Relaxed structures from a DFT study of the reaction MoO2Br2* → MoOBr2* + O* on Mo(110) precovered with 3.6 C2H5 per nm²

They can include metastable forms and reference structures, such as a clean host or a free molecule. Learned potentials proposed many of the starting structures, and made any amorphous part.

A slab (C8H20Mo64), relaxed in rev-vdW-DF2 with the first 32 atoms held:
92
Lattice="10.9074 0 0 -3.6358 10.2836 0 0 0 25" pbc="T T F"
Mo 0 0 6
Mo 2.727 0 6
Mo 5.454 0 6
Mo 8.181 0 6
Mo -0.909 2.571 6
Mo 1.818 2.571 6
Mo 4.545 2.571 6
Mo 7.272 2.571 6
Mo -1.818 5.142 6
Mo 0.909 5.142 6
Mo 3.636 5.142 6
Mo 6.363 5.142 6
Mo -2.727 7.713 6
Mo 0 7.713 6
Mo 2.727 7.713 6
Mo 5.454 7.713 6
Mo 0.909 1.285 8.226
Mo 3.636 1.285 8.226
Mo 6.363 1.285 8.226
Mo 9.089 1.285 8.226
Mo 0 3.856 8.226
Mo 2.727 3.856 8.226
Mo 5.454 3.856 8.226
Mo 8.181 3.856 8.226
Mo -0.909 6.427 8.226
Mo 1.818 6.427 8.226
Mo 4.545 6.427 8.226
Mo 7.272 6.427 8.226
Mo -1.818 8.998 8.226
Mo 0.909 8.998 8.226
Mo 3.636 8.998 8.226
Mo 6.363 8.998 8.226
Mo 5.459 0.002 10.467
Mo 8.2 0.013 10.453
Mo 1.82 2.569 10.478
Mo 4.558 2.566 10.45
Mo 7.259 2.564 10.453
Mo 9.99 2.583 10.472
Mo -1.815 5.139 10.461
Mo 0.896 5.139 10.477
Mo 3.618 5.131 10.457
Mo 6.362 5.134 10.467
Mo -2.721 7.712 10.474
Mo -0.004 7.714 10.471
Mo 2.726 7.7 10.458
Mo 5.457 7.714 10.464
Mo -3.627 10.282 10.469
Mo -0.912 10.281 10.459
Mo 3.663 1.221 12.64
Mo 9.072 1.238 12.603
Mo 0.832 1.281 12.589
Mo 6.34 1.296 12.609
Mo 5.477 3.843 12.61
Mo 2.754 3.877 12.553
Mo 8.169 3.884 12.62
Mo -0.963 6.411 12.619
Mo 4.603 6.412 12.617
Mo 7.236 6.454 12.639
Mo 0.909 8.986 12.598
Mo 3.591 9.012 12.616
Mo 6.294 8.979 12.637
Mo 0.005 3.854 12.7
Mo 1.87 6.463 12.682
Mo -1.789 9.009 12.693
C 2.063 0.466 14.357
C -1.227 4.685 14.398
C 6.082 7.247 14.428
C 2.102 8.203 14.398
H 3.022 1.015 14.64
H 4.988 6.934 14.587
H 6.013 8.374 14.629
H 3.08 8.741 14.645
H 1.248 1.176 14.697
H 0.658 3.476 14.668
H 8.634 4.343 14.67
H -1.232 5.787 14.673
H 2.193 5.927 14.665
H -1.556 8.48 14.675
H 1.332 8.924 14.794
C 2.033 6.916 15.224
C -1.674 9.489 15.218
C -0.215 3.937 15.259
C 6.816 6.654 15.648
H 7.889 6.898 15.632
H 6.717 5.558 15.657
H 1.062 6.824 15.732
H -2.643 9.431 15.734
H -0.672 3.084 15.78
H 0.297 4.593 15.979
H 2.843 6.867 15.972
H -0.857 9.434 15.957
H 6.403 7.041 16.598
